Relaxed crystal structures

AgCTeO3F3 (R-3), relaxed in r2SCAN+rVV10:
{"group": "R-3", "cell": {"a": 5.493, "c": 35.053}, "sites": [["Ag", "6c", 0, 0, 0.1666], ["C", "6c", 0, 0, 0.377], ["Te", "6c", 0, 0, 0.4417], ["O", "18f", 0.0008, 0.3178, 0.4567], ["F", "18f", 0.0492, 0.2487, 0.6356]]}

AgCSeO3F3 (R-3), relaxed in r2SCAN+rVV10:
{"group": "R-3", "cell": {"a": 5.309, "c": 33.63}, "sites": [["Ag", "6c", 0, 0, 0.1663], ["C", "6c", 0, 0, 0.3797], ["Se", "6c", 0, 0, 0.4405], ["O", "18f", 0.0026, 0.2993, 0.4531], ["F", "18f", 0.0399, 0.2534, 0.633]]}

CuCSeO3F3 (R-3), relaxed in r2SCAN+rVV10:
{"group": "R-3", "cell": {"a": 5.026, "c": 33.291}, "sites": [["Cu", "6c", 0, 0, 0.1666], ["C", "6c", 0, 0, 0.3821], ["Se", "6c", 0, 0, 0.4459], ["O", "18f", 0.0003, 0.3163, 0.4609], ["F", "18f", 0.0306, 0.2634, 0.6307]]}

CuCSO3F3 (R-3), relaxed in r2SCAN+rVV10:
{"group": "R-3", "cell": {"a": 4.853, "c": 31.983}, "sites": [["Cu", "6c", 0, 0, 0.1665], ["C", "6c", 0, 0, 0.3859], ["S", "6c", 0, 0, 0.4437], ["O", "18f", 0.0008, 0.292, 0.4554], ["F", "18f", 0.0148, 0.2655, 0.6279]]}

NaCSO3F3 (R-3), relaxed in r2SCAN+rVV10:
{"group": "R-3", "cell": {"a": 5.196, "c": 31.175}, "sites": [["Na", "6c", 0, 0, 0.1658], ["C", "6c", 0, 0, 0.3853], ["S", "6c", 0, 0, 0.4445], ["O", "18f", 0.0049, 0.274, 0.4562], ["F", "18f", 0.0268, 0.2536, 0.6289]]}
